Relaxed point defects in Ge5As2Te8 (P-3m1)

Each is one defect in a periodic cell, named by the atoms that it adds and removes. Nearby atoms may have rearranged, and its site needn't be the most stable one. Unless it was free, the lattice is the bulk crystal's, which may come from another functional.

One Ge vacancy (As14Ge34Te56), relaxed in r2SCAN+rVV10:
104
Lattice="10.3723 3.5931 0 -8.2978 7.1861 0 0 0 27.0051" pbc="T T T"
Te -2.074 8.384 1.833
Te 2.075 1.189 1.856
Te -4.146 4.791 1.853
Te 0.007 4.795 1.856
Te 4.147 4.788 1.853
Te 8.29 4.795 1.856
Te 2.073 8.386 1.853
Ge 0 2.395 3.425
Ge 4.157 2.39 3.431
Ge -2.074 5.998 3.431
Ge -0.009 9.577 3.431
Ge -6.207 5.988 3.459
Ge 2.066 6.003 3.459
Ge 6.215 5.974 3.459
Te -0.004 0.002 5.33
Te -2.071 3.595 5.33
Te 2.074 3.589 5.33
Te 6.226 3.598 5.326
Te -4.155 7.186 5.326
Te 0.003 7.181 5.326
Te 4.149 7.186 5.337
Ge 2.07 1.185 6.943
Ge 0.013 4.793 6.943
Ge 8.289 4.801 6.943
Ge -4.14 4.801 6.963
Ge 4.153 4.778 6.963
Ge 2.061 8.387 6.963
Ge -2.074 8.384 7.052
Te 0 2.395 8.774
Te 4.165 2.395 8.761
Te -6.229 5.981 8.782
Te -2.082 6.003 8.761
Te 2.084 5.988 8.782
Te 6.219 5.997 8.782
Te -0.009 9.567 8.761
As 6.178 3.575 10.518
As -4.111 7.156 10.518
As 0.007 7.234 10.518
As 4.149 7.186 10.504
As 0.054 0.032 10.555
As -2.073 3.53 10.555
As 2.02 3.623 10.555
Te 2.054 1.174 12.106
Te -4.136 4.794 12.112
Te 0.031 4.784 12.106
Te 4.145 4.778 12.112
Te 8.288 4.821 12.106
Te -2.074 8.384 12.103
Te 2.065 8.393 12.112
Te 0 2.395 14.792
Te 4.111 2.377 14.902
Te -6.264 5.995 14.89
Te -2.039 5.965 14.902
Te 2.089 5.95 14.89
Te 6.249 6.02 14.89
Te 0.003 9.624 14.902
As 2.107 3.548 16.276
As -2.051 3.644 16.276
As 10.317 3.588 16.276
As 4.149 7.186 16.398
As 6.49 3.718 16.509
As -0.025 6.893 16.509
As -4.39 7.355 16.509
Te 2.076 1.202 18.32
Te -0.005 4.79 18.32
Te 8.301 4.787 18.32
Te -4.149 4.777 18.351
Te 4.137 4.798 18.351
Te -2.074 8.384 18.359
Te 2.087 8.39 18.351
Ge 4.128 2.356 19.899
Ge -6.223 5.969 19.878
Ge -2.03 5.99 19.899
Ge 2.091 5.998 19.878
Ge 6.207 5.998 19.878
Ge -0.024 9.62 19.899
Te 0.003 0.03 21.822
Te -2.05 3.576 21.822
Te 2.047 3.58 21.822
Te 6.228 3.587 21.848
Te -4.146 7.193 21.848
Te -0.008 7.185 21.848
Te 4.149 7.186 21.826
Ge 2.07 1.198 23.398
Ge -4.074 4.73 23.357
Ge 0.002 4.786 23.398
Ge 4.059 4.756 23.357
Ge 8.301 4.795 23.398
Ge -2.074 8.384 23.405
Ge 2.089 8.479 23.357
Te 0 2.395 25.362
Te 4.15 2.394 25.353
Te -6.238 5.991 25.353
Te -2.074 5.99 25.353
Te 2.079 5.975 25.353
Te 6.233 6 25.353
Te -0.001 9.582 25.353
Ge -2.092 3.583 26.92
Ge 2.075 3.613 26.92
Ge 6.225 3.603 26.918
Ge -8.281 7.176 26.92
Ge -4.158 7.183 26.918
Ge 0.008 7.18 26.918
Ge 4.149 7.186 26.921
